Relaxed structures: P-3m1 Ag2F(10-10) on P63mc MoN(10-10)

2 cells of Ag2F(10-10) on 1 of MoN(10-10), with [0001] along [0001]; the film is strained by −1.4% and −3.5% in the plane and +3.4% along its normal. The learned potential PET-MAD placed the film on the substrate, for up to three pairs of terminations. DFT then relaxed up to 6 Å on each side of the interface, with the rest of the substrate held and the rest of the film rigid, and the same atoms of each slab alone.

The interface (20 Ag, 10 F, 24 Mo and 24 N atoms), relaxed in r2SCAN+rVV10:
78
Lattice="5.6371 0 0 0 5.7333 0 0 0 40.96" pbc="T T F"
N 4.214 1.425 6.601
N 4.211 4.296 6.602
Mo 5.54 2.867 7.337
Mo 2.943 5.731 7.304
Mo 2.887 2.859 7.388
Mo 5.578 5.729 7.388
N 1.404 1.426 7.818
N 1.407 4.297 7.815
N 4.276 2.859 8.918
N 4.151 5.726 8.905
Mo 0.027 1.347 9.64
Mo 0.027 4.372 9.638
Mo 2.785 1.515 9.699
Mo 2.787 4.21 9.7
N 1.301 2.862 10.511
N 1.45 5.728 10.512
N 4.258 1.433 11.328
N 4.256 4.3 11.328
Mo 2.828 2.867 12.05
Mo 2.793 0 12.184
Mo 5.612 0 12.184
Mo 0.01 2.867 12.317
N 1.456 1.432 13.01
N 1.456 4.301 13.01
N 4.275 0 13.837
N 4.097 2.867 13.839
Mo 0.01 1.549 14.599
Mo 0.01 4.184 14.599
Mo 2.828 1.318 14.733
Mo 2.828 4.416 14.733
N 1.463 2.865 15.511
N 1.286 5.73 15.508
N 4.307 1.445 16.322
N 4.232 4.292 16.318
Mo 2.835 0.074 17.106
Mo 2.797 2.805 17.182
Mo 5.604 2.94 17.205
Mo 5.634 5.673 17.27
N 1.381 1.434 17.95
N 1.462 4.306 17.953
N 4.274 2.854 18.867
N 4.137 5.713 18.862
Mo 0.022 1.339 19.499
Mo 2.763 1.525 19.536
Mo 2.764 4.16 19.545
Mo 0.03 4.363 19.509
N 1.351 2.857 20.331
N 1.437 5.726 20.31
F 4.216 1.425 21.109
F 4.247 4.282 21.114
Ag 1.52 2.854 22.541
Ag 1.582 5.72 22.518
Ag 4.51 2.85 23.639
Ag 4.547 5.718 23.653
Ag 2.352 1.416 24.762
Ag 2.353 4.287 24.762
F 0.65 2.85 25.772
F 0.651 5.716 25.771
Ag 4.552 1.419 26.442
Ag 4.552 4.285 26.444
Ag 2.385 2.848 27.438
Ag 2.386 5.715 27.439
F 0.615 1.405 28.321
F 0.615 4.271 28.321
Ag 4.527 0.019 29.195
Ag 4.527 2.885 29.195
Ag 2.313 1.442 30.098
Ag 2.313 4.308 30.098
F 0.8 0.015 31.252
F 0.8 2.881 31.252
Ag 4.544 1.45 31.708
Ag 4.544 4.317 31.708
Ag 2.555 0.02 33.041
Ag 2.555 2.886 33.041
Ag 5.045 0.012 34.085
Ag 5.045 2.879 34.085
F 1.198 1.453 34.32
F 1.198 4.32 34.32

The strained slab of P-3m1 Ag2F(10-10) alone (20 Ag and 10 F atoms), relaxed in r2SCAN+rVV10:
30
Lattice="5.6371 0 0 0 5.7333 0 0 0 25.6" pbc="T T F"
F 0.099 1.423 6.784
F 0.099 4.29 6.784
Ag 1.893 2.856 7.036
Ag 1.893 5.722 7.036
Ag 4.38 2.857 8.067
Ag 4.38 5.724 8.067
Ag 2.388 1.422 9.394
Ag 2.388 4.288 9.394
F 0.484 2.855 9.901
F 0.484 5.721 9.901
Ag 4.595 1.421 11.003
Ag 4.595 4.288 11.003
Ag 2.406 2.847 11.923
Ag 2.406 5.713 11.923
F 0.667 1.392 12.812
F 0.667 4.259 12.812
Ag 4.579 0.006 13.686
Ag 4.579 2.873 13.686
Ag 2.365 1.429 14.589
Ag 2.365 4.296 14.589
F 0.852 0.002 15.743
F 0.852 2.869 15.743
Ag 4.596 1.437 16.199
Ag 4.596 4.304 16.199
Ag 2.607 0.007 17.532
Ag 2.607 2.873 17.532
Ag 5.098 0 18.576
Ag 5.098 2.867 18.576
F 1.25 1.441 18.811
F 1.25 4.307 18.811

The interface (20 Ag, 10 F, 24 Mo and 24 N atoms), relaxed in r2SCAN+rVV10:
78
Lattice="5.6371 0 0 0 5.7333 0 0 0 40.96" pbc="T T F"
N 4.26 2.861 6.612
N 4.222 5.728 6.6
Mo 5.546 1.385 7.352
Mo 2.896 1.468 7.365
Mo 2.896 4.26 7.364
Mo 5.545 4.346 7.351
N 1.39 2.864 7.829
N 1.437 5.729 7.833
N 4.235 1.429 8.915
N 4.244 4.292 8.915
Mo 0.046 0.001 9.646
Mo 2.782 2.87 9.612
Mo 2.799 5.723 9.649
Mo 0.021 2.856 9.728
N 1.449 1.425 10.519
N 1.438 4.301 10.519
N 4.111 2.866 11.341
N 4.286 5.732 11.329
Mo 0.01 1.549 12.124
Mo 0.01 4.184 12.124
Mo 2.828 1.318 12.258
Mo 2.828 4.416 12.258
N 1.278 0 13.018
N 1.456 2.867 13.02
N 4.275 1.435 13.847
N 4.275 4.299 13.847
Mo 2.828 0 14.54
Mo 2.793 2.867 14.673
Mo 5.612 2.867 14.673
Mo 0.01 0 14.807
N 1.444 1.444 15.509
N 1.459 4.295 15.516
N 4.107 0.025 16.33
N 4.278 2.888 16.323
Mo 0.003 4.436 17.135
Mo 0.015 1.371 17.163
Mo 2.849 1.552 17.232
Mo 2.842 4.228 17.256
N 1.471 0.026 17.942
N 1.335 2.898 17.962
N 4.211 1.425 18.866
N 4.309 4.28 18.873
Mo 0.067 0.062 19.534
Mo 2.798 2.917 19.512
Mo 2.799 5.665 19.512
Mo 0.072 2.731 19.577
N 1.476 1.432 20.343
N 1.395 4.295 20.324
F 4.236 2.838 21.127
F 4.272 5.722 21.114
Ag 1.656 1.426 22.549
Ag 1.609 4.293 22.535
Ag 4.589 4.287 23.648
Ag 4.611 1.419 23.67
Ag 2.422 2.859 24.78
Ag 2.421 5.717 24.778
F 0.716 1.42 25.778
F 0.713 4.285 25.786
Ag 4.618 2.854 26.462
Ag 4.618 5.721 26.46
Ag 2.45 1.416 27.452
Ag 2.45 4.283 27.454
F 0.68 2.84 28.336
F 0.68 5.707 28.336
Ag 4.592 1.454 29.21
Ag 4.592 4.321 29.21
Ag 2.378 0.01 30.113
Ag 2.378 2.877 30.113
F 0.865 1.45 31.267
F 0.865 4.317 31.267
Ag 4.609 0.018 31.723
Ag 4.609 2.885 31.723
Ag 2.621 1.455 33.056
Ag 2.621 4.321 33.056
Ag 5.111 1.448 34.1
Ag 5.111 4.314 34.1
F 1.264 0.022 34.335
F 1.264 2.889 34.335
